Relaxed structures from a DFT study of the reaction H2S → SH* + H* (dissociative adsorption) on bare α-Al2O3(0001)

They can include metastable forms and reference structures, such as a clean host or a free molecule. Learned potentials proposed many of the starting structures, and made any amorphous part.

A slab (Al56H2O84S), relaxed in r2SCAN+rVV10 with the first 35 atoms held:
143
Lattice="12.5758 0 0 -6.2879 10.891 0 0 0 25" pbc="T T F"
Al 0.001 0 6
Al 8.085 1.556 6
Al 3.594 3.112 6
Al -0.897 4.668 6
Al 7.187 6.224 6
Al 2.696 7.78 6
Al -1.796 9.335 6
O 11.002 0.59 6.137
O 1.299 1.069 6.137
O 3.871 1.453 6.137
O 6.511 2.146 6.137
O 9.383 2.625 6.137
O -0.621 3.009 6.137
O 2.019 3.702 6.137
O 4.892 4.181 6.137
O 7.464 4.565 6.137
O -2.472 5.258 6.137
O 0.401 5.737 6.137
O 2.972 6.121 6.137
O 5.612 6.814 6.137
O -4.091 7.293 6.137
O -1.519 7.677 6.137
O 1.121 8.369 6.137
O 3.994 8.848 6.137
O 6.565 9.233 6.137
O -3.37 9.925 6.137
O -0.498 10.404 6.137
O 2.074 10.789 6.137
Al 5.391 1.038 7.002
Al 0.899 2.594 7.002
Al 8.984 4.149 7.002
Al 4.492 5.705 7.002
Al 0.001 7.261 7.002
Al -4.491 8.817 7.002
Al 3.594 10.373 7.002
Al 2.696 0.519 7.283
Al 10.779 2.074 7.283
Al 6.289 3.63 7.283
Al 1.799 5.188 7.284
Al -2.694 6.743 7.283
Al 5.389 8.299 7.284
Al 0.901 9.854 7.284
O 4.275 0.061 8.283
O 6.787 0.562 8.276
O 9.595 0.935 8.278
O -0.209 1.621 8.279
O 2.301 2.117 8.284
O 5.101 2.49 8.28
O 7.87 3.174 8.279
O 10.39 3.674 8.284
O 0.61 4.046 8.285
O 3.377 4.726 8.283
O 5.894 5.227 8.282
O 8.697 5.602 8.283
O -1.113 6.287 8.282
O 1.403 6.784 8.283
O 4.205 7.151 8.277
O 6.973 7.841 8.281
O -3.089 8.342 8.282
O -0.287 8.713 8.283
O 2.479 9.396 8.278
O 4.996 9.894 8.278
O -4.779 10.274 8.284
Al 12.569 0.002 9.172
Al 8.084 1.55 9.17
Al 3.597 3.11 9.179
Al -0.896 4.674 9.179
Al 7.186 6.223 9.177
Al 2.701 7.782 9.177
Al -1.794 9.336 9.179
Al 5.391 1.035 9.583
Al 0.901 2.594 9.572
Al 8.982 4.147 9.578
Al 4.49 5.705 9.582
Al 0.006 7.265 9.584
Al -4.491 8.818 9.578
Al 3.591 10.371 9.606
O 8.355 0.111 10.454
O 11.194 0.488 10.455
O 1.111 0.994 10.503
O 3.883 1.658 10.479
O 6.679 2.033 10.477
O 9.198 2.535 10.47
O -0.598 3.202 10.499
O 2.185 3.584 10.487
O 4.706 4.087 10.48
O 7.478 4.772 10.479
O -2.298 5.138 10.483
O 0.214 5.644 10.478
O 2.986 6.323 10.482
O 5.784 6.699 10.479
O 8.301 7.203 10.481
O -1.505 7.883 10.479
O 1.295 8.258 10.484
O 3.807 8.737 10.457
O 6.581 9.44 10.473
O -3.202 9.811 10.484
O -0.683 10.312 10.483
Al 2.697 0.517 11.484
Al 10.763 2.054 11.465
Al 6.291 3.626 11.475
Al 1.8 5.196 11.479
Al -2.691 6.743 11.477
Al 5.375 8.306 11.47
Al 0.92 9.858 11.484
Al 8.089 1.541 11.746
Al 6.268 10.878 11.749
Al 3.598 3.11 11.762
Al -0.9 4.665 11.765
Al 7.183 6.226 11.758
Al 2.703 7.801 11.763
Al -1.786 9.335 11.76
O 6.969 0.447 12.629
O 9.606 1.113 12.578
O 2.479 1.999 12.623
Al 0.899 2.59 12.642
O 5.116 2.695 12.624
O 7.688 3.07 12.616
O -2.019 3.547 12.625
O 0.623 4.255 12.621
O 3.194 4.634 12.623
O 6.069 5.112 12.621
O 8.707 5.808 12.619
O -1.295 6.192 12.625
O 1.583 6.679 12.623
O 4.216 7.365 12.631
O 6.782 7.751 12.621
O -2.91 8.226 12.621
O -0.268 8.921 12.626
O 2.318 9.323 12.627
O 5.138 9.781 12.583
O -4.781 10.475 12.625
O -2.196 10.856 12.627
Al 5.392 1.035 12.749
O -0.411 1.506 12.669
Al 8.981 4.146 12.73
Al 4.492 5.704 12.739
Al -4.488 8.815 12.713
Al 0.005 7.261 12.752
Al 3.597 10.376 13.038
H 11.364 0.918 14.485
S 10.52 0.189 15.282
H 5.149 10.117 15.488

A slab (Al56H2O84S), relaxed in r2SCAN+rVV10 with the first 35 atoms held:
143
Lattice="12.5758 0 0 -6.2879 10.891 0 0 0 25" pbc="T T F"
Al 0.001 0 6
Al 8.085 1.556 6
Al 3.594 3.112 6
Al -0.897 4.668 6
Al 7.187 6.224 6
Al 2.696 7.78 6
Al -1.796 9.335 6
O 11.002 0.59 6.137
O 1.299 1.069 6.137
O 3.871 1.453 6.137
O 6.511 2.146 6.137
O 9.383 2.625 6.137
O -0.621 3.009 6.137
O 2.019 3.702 6.137
O 4.892 4.181 6.137
O 7.464 4.565 6.137
O -2.472 5.258 6.137
O 0.401 5.737 6.137
O 2.972 6.121 6.137
O 5.612 6.814 6.137
O -4.091 7.293 6.137
O -1.519 7.677 6.137
O 1.121 8.369 6.137
O 3.994 8.848 6.137
O 6.565 9.233 6.137
O -3.37 9.925 6.137
O -0.498 10.404 6.137
O 2.074 10.789 6.137
Al 5.391 1.038 7.002
Al 0.899 2.594 7.002
Al 8.984 4.149 7.002
Al 4.492 5.705 7.002
Al 0.001 7.261 7.002
Al -4.491 8.817 7.002
Al 3.594 10.373 7.002
Al 2.696 0.519 7.283
Al 10.779 2.074 7.283
Al 6.289 3.63 7.283
Al 1.798 5.188 7.284
Al -2.694 6.743 7.283
Al 5.389 8.299 7.284
Al 0.901 9.854 7.284
O 4.275 0.061 8.283
O 6.786 0.562 8.276
O 9.595 0.935 8.278
O -0.209 1.621 8.279
O 2.301 2.117 8.284
O 5.101 2.49 8.28
O 7.87 3.174 8.279
O 10.389 3.674 8.284
O 0.61 4.046 8.285
O 3.377 4.726 8.283
O 5.894 5.227 8.282
O 8.696 5.602 8.283
O -1.113 6.286 8.282
O 1.403 6.784 8.284
O 4.205 7.151 8.277
O 6.973 7.841 8.281
O -3.089 8.342 8.283
O -0.287 8.713 8.283
O 2.479 9.396 8.278
O 4.996 9.894 8.278
O -4.779 10.274 8.284
Al 12.569 0.002 9.171
Al 8.084 1.55 9.17
Al 3.597 3.11 9.179
Al -0.896 4.673 9.179
Al 7.185 6.224 9.177
Al 2.701 7.782 9.177
Al -1.794 9.336 9.179
Al 5.391 1.035 9.582
Al 0.901 2.594 9.573
Al 8.982 4.148 9.578
Al 4.49 5.705 9.582
Al 0.006 7.264 9.584
Al -4.491 8.819 9.577
Al 3.591 10.371 9.606
O 8.355 0.111 10.454
O 11.193 0.488 10.455
O 1.111 0.993 10.502
O 3.883 1.658 10.479
O 6.679 2.033 10.476
O 9.198 2.535 10.47
O -0.599 3.202 10.498
O 2.186 3.584 10.486
O 4.706 4.087 10.48
O 7.478 4.771 10.479
O -2.298 5.138 10.483
O 0.214 5.643 10.478
O 2.986 6.323 10.482
O 5.784 6.698 10.479
O 8.3 7.204 10.482
O -1.505 7.883 10.479
O 1.295 8.258 10.484
O 3.807 8.737 10.457
O 6.581 9.44 10.474
O -3.202 9.811 10.485
O -0.683 10.311 10.483
Al 2.696 0.517 11.483
Al 10.763 2.055 11.465
Al 6.291 3.625 11.475
Al 1.8 5.195 11.479
Al -2.691 6.743 11.477
Al 5.375 8.307 11.471
Al 0.92 9.858 11.484
Al 8.089 1.541 11.745
Al 6.268 10.879 11.749
Al 3.598 3.11 11.761
Al -0.899 4.665 11.764
Al 7.183 6.226 11.759
Al 2.703 7.801 11.763
Al -1.786 9.336 11.76
O 6.969 0.447 12.628
O 9.606 1.114 12.578
O 2.479 1.999 12.623
O 5.116 2.695 12.624
O 7.688 3.07 12.616
O -2.019 3.547 12.625
O 0.623 4.254 12.621
O 3.194 4.634 12.623
O 6.068 5.112 12.622
O 8.707 5.808 12.619
O -1.295 6.191 12.624
O 1.583 6.678 12.623
O 4.216 7.365 12.631
O 6.781 7.751 12.622
O -2.909 8.226 12.621
O -0.268 8.922 12.626
O 2.318 9.322 12.626
O 5.138 9.782 12.584
O -4.781 10.475 12.625
O -2.196 10.856 12.627
Al 5.392 1.035 12.749
O -0.411 1.506 12.669
Al 0.899 2.59 12.652
Al 8.981 4.146 12.726
Al 4.492 5.704 12.738
Al -4.488 8.815 12.709
Al 0.005 7.261 12.75
Al 3.596 10.376 13.037
H 11.357 0.917 14.491
S 10.512 0.185 15.285
H 5.142 10.113 15.491

A slab (Al56H2O84S), relaxed in r2SCAN+rVV10 with the first 35 atoms held:
143
Lattice="12.5758 0 0 -6.2879 10.891 0 0 0 25" pbc="T T F"
Al 0.001 0 6
Al 8.085 1.556 6
Al 3.594 3.112 6
Al -0.897 4.668 6
Al 7.187 6.224 6
Al 2.696 7.78 6
Al -1.796 9.335 6
O 11.002 0.59 6.137
O 1.299 1.069 6.137
O 3.871 1.453 6.137
O 6.511 2.146 6.137
O 9.383 2.625 6.137
O -0.621 3.009 6.137
O 2.019 3.702 6.137
O 4.892 4.181 6.137
O 7.464 4.565 6.137
O -2.472 5.258 6.137
O 0.401 5.737 6.137
O 2.972 6.121 6.137
O 5.612 6.814 6.137
O -4.091 7.293 6.137
O -1.519 7.677 6.137
O 1.121 8.369 6.137
O 3.994 8.848 6.137
O 6.565 9.233 6.137
O -3.37 9.925 6.137
O -0.498 10.404 6.137
O 2.074 10.788 6.137
Al 5.39 1.038 7.002
Al 0.899 2.594 7.002
Al 8.984 4.149 7.002
Al 4.492 5.705 7.002
Al 0.001 7.261 7.002
Al -4.49 8.817 7.002
Al 3.594 10.373 7.002
Al 2.694 0.519 7.285
Al 10.78 2.073 7.284
Al 6.289 3.631 7.283
Al 1.798 5.187 7.283
Al -2.695 6.743 7.283
Al 5.39 8.3 7.285
Al 0.901 9.853 7.283
O 4.277 0.062 8.286
O 6.787 0.564 8.279
O 9.595 0.935 8.278
O -0.21 1.622 8.277
O 2.305 2.117 8.283
O 5.103 2.49 8.284
O 7.866 3.171 8.285
O 10.385 3.674 8.281
O 0.612 4.047 8.282
O 3.379 4.729 8.281
O 5.896 5.227 8.283
O 8.694 5.6 8.283
O -1.114 6.286 8.283
O 1.402 6.784 8.279
O 4.206 7.152 8.276
O 6.972 7.842 8.283
O -3.089 8.339 8.282
O -0.29 8.716 8.284
O 2.479 9.398 8.278
O 4.997 9.895 8.278
O -4.779 10.269 8.284
Al -0.003 0.004 9.178
Al 8.089 1.548 9.171
Al 3.595 3.116 9.179
Al -0.897 4.666 9.177
Al 7.186 6.225 9.179
Al 2.702 7.781 9.169
Al -1.801 9.334 9.179
Al 5.389 1.039 9.572
Al 0.901 2.592 9.582
Al 8.982 4.148 9.578
Al 4.494 5.707 9.583
Al 0.003 7.261 9.578
Al -4.496 8.819 9.585
Al 3.597 10.37 9.607
O 8.355 0.115 10.455
O 11.192 0.484 10.457
O 1.117 0.98 10.482
O 3.89 1.656 10.488
O 6.669 2.02 10.504
O 9.196 2.535 10.473
O -0.607 3.216 10.479
O 2.194 3.588 10.48
O 4.708 4.089 10.479
O 7.478 4.768 10.485
O -2.303 5.142 10.482
O 0.215 5.646 10.479
O 2.985 6.324 10.477
O 5.786 6.7 10.483
O 8.3 7.201 10.479
O -1.503 7.888 10.483
O 1.292 8.254 10.469
O 3.813 8.736 10.454
O 6.574 9.44 10.485
O -3.196 9.81 10.478
O -0.675 10.328 10.5
Al 2.686 0.517 11.48
Al 10.781 2.058 11.471
Al 6.29 3.633 11.484
Al 1.801 5.191 11.475
Al -2.696 6.744 11.477
Al 5.376 8.314 11.484
Al 0.926 9.848 11.463
Al 8.108 1.545 11.75
Al 2.707 7.79 11.745
Al 3.593 3.117 11.762
Al -0.897 4.664 11.759
Al 7.182 6.232 11.76
Al -1.793 9.335 11.765
Al 6.266 10.887 11.763
Al 5.394 1.04 12.64
O 9.622 1.115 12.584
O -0.4 1.525 12.631
O 2.476 2.005 12.623
O 5.115 2.703 12.623
O 7.693 3.069 12.625
O -2.017 3.553 12.621
O 0.625 4.255 12.622
O 3.194 4.639 12.625
O 6.07 5.117 12.628
O 8.704 5.814 12.622
O -1.297 6.192 12.62
O 1.583 6.679 12.616
O 4.214 7.367 12.629
O 6.781 7.754 12.627
O -2.917 8.229 12.625
O -0.264 8.925 12.626
O 2.319 9.318 12.575
O 5.141 9.793 12.628
O -4.777 10.478 12.624
O -2.198 10.859 12.621
O 6.988 0.446 12.671
Al 0.9 2.594 12.741
Al 8.984 4.153 12.713
Al 0.005 7.26 12.73
Al 4.494 5.708 12.751
Al -4.493 8.82 12.754
Al 3.589 10.374 13.04
H 7.879 0.04 14.448
S 2.63 10.561 15.269
H 9.282 0.945 15.501

A slab (Al56H2O84S), relaxed in r2SCAN+rVV10 with the first 35 atoms held:
143
Lattice="12.5758 0 0 -6.2879 10.891 0 0 0 25" pbc="T T F"
Al 0.001 0 6
Al 8.085 1.556 6
Al 3.594 3.112 6
Al -0.897 4.668 6
Al 7.187 6.224 6
Al 2.696 7.78 6
Al -1.796 9.335 6
O 11.002 0.59 6.137
O 1.299 1.069 6.137
O 3.871 1.453 6.137
O 6.511 2.146 6.137
O 9.383 2.625 6.137
O -0.621 3.009 6.137
O 2.019 3.702 6.137
O 4.892 4.181 6.137
O 7.464 4.565 6.137
O -2.472 5.258 6.137
O 0.401 5.737 6.137
O 2.972 6.121 6.137
O 5.612 6.814 6.137
O -4.091 7.293 6.137
O -1.519 7.677 6.137
O 1.121 8.369 6.137
O 3.994 8.848 6.137
O 6.565 9.233 6.137
O -3.37 9.925 6.137
O -0.498 10.404 6.137
O 2.074 10.789 6.137
Al 5.391 1.038 7.002
Al 0.899 2.594 7.002
Al 8.984 4.149 7.002
Al 4.492 5.705 7.002
Al 0.001 7.261 7.002
Al -4.491 8.817 7.002
Al 3.594 10.373 7.002
Al 2.7 0.517 7.284
Al 10.784 2.083 7.279
Al 6.287 3.637 7.284
Al 1.796 5.185 7.285
Al -2.696 6.74 7.289
Al 5.393 8.29 7.286
Al 0.892 9.852 7.282
O 4.288 0.058 8.283
O 6.817 0.55 8.298
O 9.583 0.926 8.279
O -0.225 1.597 8.295
O 2.299 2.112 8.283
O 5.107 2.483 8.28
O 7.866 3.184 8.268
O 10.384 3.666 8.275
O 0.61 4.039 8.274
O 3.377 4.734 8.282
O 5.882 5.238 8.274
O 8.694 5.604 8.277
O -1.109 6.289 8.273
O 1.398 6.781 8.277
O 4.193 7.179 8.299
O 6.97 7.844 8.279
O -3.087 8.34 8.282
O -0.285 8.714 8.28
O 2.482 9.397 8.293
O 4.997 9.906 8.287
O -4.767 10.267 8.276
Al 8.083 1.603 9.154
Al 3.6 3.114 9.178
Al -0.901 4.673 9.172
Al 7.182 6.222 9.184
Al 2.663 7.763 9.196
Al -1.791 9.327 9.184
Al -6.249 10.869 9.184
Al 3.594 10.376 9.484
Al 5.388 1.023 9.595
Al 0.905 2.592 9.581
Al 8.981 4.169 9.625
Al 4.494 5.711 9.599
Al -0.014 7.252 9.598
Al -4.48 8.801 9.597
O 9.193 2.491 10.44
O -0.607 3.213 10.447
O 7.444 4.78 10.442
O -2.274 5.157 10.442
O 1.086 0.966 10.485
O 3.875 1.654 10.475
O 6.701 2.014 10.455
O 2.192 3.587 10.473
O 4.707 4.081 10.476
O 0.215 5.635 10.477
O 2.977 6.347 10.483
O 5.783 6.711 10.481
O 8.301 7.19 10.478
O -1.515 7.88 10.486
O 1.288 8.244 10.478
O 3.81 8.843 10.549
O 6.581 9.446 10.466
O -3.192 9.815 10.479
O -0.668 10.299 10.49
O 8.485 0.059 10.617
O 11.076 0.452 10.559
Al 10.792 2.154 11.411
Al 2.696 0.51 11.482
Al 6.311 3.648 11.491
Al 1.775 5.172 11.478
Al -2.714 6.704 11.5
Al 5.428 8.271 11.521
Al 0.877 9.823 11.543
Al 8.032 1.613 11.746
Al 3.595 3.107 11.753
Al -0.943 4.665 11.766
Al 7.219 6.186 11.776
Al 2.668 7.744 11.812
Al -1.808 9.32 11.764
Al 6.293 10.875 11.801
Al 3.586 10.281 12.058
O 10.486 3.548 12.549
O 6.958 0.466 12.625
O -0.427 1.535 12.611
O 2.46 1.999 12.616
O 5.115 2.689 12.615
O 7.718 3.119 12.575
O 0.594 4.236 12.613
O 3.184 4.628 12.62
O 6.061 5.11 12.628
O 8.725 5.743 12.594
O -1.307 6.18 12.641
O 1.547 6.642 12.647
O 4.214 7.336 12.621
O 6.807 7.724 12.639
O -2.922 8.215 12.633
O 2.289 9.291 12.611
O 5.147 9.773 12.588
O -4.761 10.46 12.641
O -2.195 10.855 12.628
O 9.599 1.091 12.654
O -0.298 8.904 12.654
Al 5.382 1.037 12.826
Al 0.885 2.587 12.793
Al 4.489 5.685 12.815
Al -0.019 7.247 12.823
Al -4.487 8.801 12.838
Al 8.978 4.144 13.253
H 9.758 1.386 13.564
S 8.995 3.696 15.439
H -2.344 4.184 15.635

A slab (Al56H2O84S), relaxed in r2SCAN+rVV10 with the first 35 atoms held:
143
Lattice="12.5758 0 0 -6.2879 10.891 0 0 0 25" pbc="T T F"
Al 0.001 0 6
Al 8.085 1.556 6
Al 3.594 3.112 6
Al -0.897 4.668 6
Al 7.187 6.224 6
Al 2.696 7.78 6
Al -1.796 9.335 6
O 11.002 0.59 6.137
O 1.299 1.069 6.137
O 3.871 1.453 6.137
O 6.511 2.146 6.137
O 9.383 2.625 6.137
O -0.621 3.009 6.137
O 2.019 3.702 6.137
O 4.892 4.181 6.137
O 7.464 4.565 6.137
O -2.472 5.258 6.137
O 0.401 5.737 6.137
O 2.972 6.121 6.137
O 5.612 6.814 6.137
O -4.091 7.293 6.137
O -1.519 7.677 6.137
O 1.121 8.369 6.137
O 3.994 8.848 6.137
O 6.565 9.233 6.137
O -3.37 9.925 6.137
O -0.498 10.404 6.137
O 2.074 10.788 6.137
Al 5.39 1.038 7.002
Al 0.899 2.594 7.002
Al 8.984 4.149 7.002
Al 4.492 5.705 7.002
Al 0.001 7.261 7.002
Al -4.49 8.817 7.002
Al 3.594 10.373 7.002
Al 2.696 0.518 7.283
Al 10.781 2.072 7.281
Al 6.287 3.632 7.284
Al 1.8 5.188 7.283
Al -2.694 6.745 7.284
Al 5.389 8.3 7.285
Al 0.899 9.851 7.284
O 4.277 0.062 8.283
O 6.789 0.557 8.28
O 9.592 0.938 8.279
O -0.211 1.623 8.276
O 2.304 2.118 8.281
O 5.105 2.488 8.281
O 7.873 3.172 8.286
O 10.384 3.674 8.287
O 0.615 4.048 8.278
O 3.382 4.727 8.279
O 5.901 5.225 8.286
O 8.694 5.599 8.286
O -1.118 6.285 8.285
O 1.399 6.783 8.281
O 4.205 7.149 8.274
O 6.971 7.844 8.279
O -3.091 8.341 8.281
O -0.292 8.712 8.282
O 2.475 9.402 8.283
O 4.994 9.898 8.278
O -4.778 10.272 8.279
Al -0.001 0.003 9.172
Al 8.082 1.544 9.16
Al 3.6 3.113 9.178
Al -0.888 4.673 9.173
Al 7.185 6.233 9.179
Al 2.699 7.777 9.173
Al -1.799 9.335 9.179
Al 5.384 1.032 9.587
Al 0.916 2.593 9.575
Al 8.981 4.149 9.565
Al 4.49 5.706 9.588
Al 0.001 7.267 9.588
Al -4.497 8.824 9.587
Al 3.591 10.359 9.615
O 3.806 8.724 10.442
O 8.377 0.13 10.49
O 11.175 0.497 10.451
O 1.106 0.983 10.479
O 3.877 1.66 10.48
O 6.683 2.034 10.473
O 9.207 2.522 10.492
O -0.602 3.227 10.455
O 2.194 3.591 10.478
O 4.71 4.083 10.478
O 7.494 4.756 10.504
O -2.318 5.131 10.503
O 0.205 5.641 10.478
O 2.978 6.32 10.474
O 5.789 6.697 10.477
O 8.294 7.202 10.472
O -1.514 7.884 10.481
O 1.29 8.259 10.474
O 6.565 9.448 10.468
O -3.2 9.817 10.477
O -0.679 10.312 10.487
Al 10.825 2.08 11.367
Al 2.68 0.518 11.475
Al 6.279 3.627 11.483
Al 1.798 5.191 11.476
Al -2.703 6.763 11.482
Al 5.364 8.32 11.475
Al 0.923 9.847 11.498
Al 8.053 1.534 11.725
Al 3.589 3.111 11.759
Al -0.901 4.668 11.766
Al 7.169 6.247 11.762
Al 2.696 7.796 11.75
Al -1.794 9.343 11.76
Al 6.246 10.878 11.762
O 6.961 0.45 12.637
O -0.429 1.535 12.603
O 2.466 2.003 12.625
O 5.113 2.692 12.624
O 7.705 3.052 12.62
O 10.531 3.514 12.597
O 0.613 4.24 12.621
Al 8.967 4.179 12.597
O 3.193 4.635 12.625
O 6.062 5.115 12.622
O 8.695 5.839 12.622
O -1.303 6.19 12.628
O 1.571 6.673 12.613
O 4.208 7.363 12.623
O 6.773 7.766 12.621
O -2.927 8.244 12.623
O -0.278 8.918 12.631
O 2.319 9.322 12.59
O 5.114 9.79 12.58
O -4.793 10.484 12.621
O -2.207 10.862 12.628
O 9.611 1.065 12.692
Al 5.381 1.033 12.783
Al 0.89 2.581 12.775
Al 4.487 5.708 12.79
Al -0.002 7.26 12.784
Al -4.503 8.83 12.793
Al 3.611 10.195 13.322
H 9.771 1.612 13.477
S 3.662 10.47 15.52
H 2.32 10.498 15.599
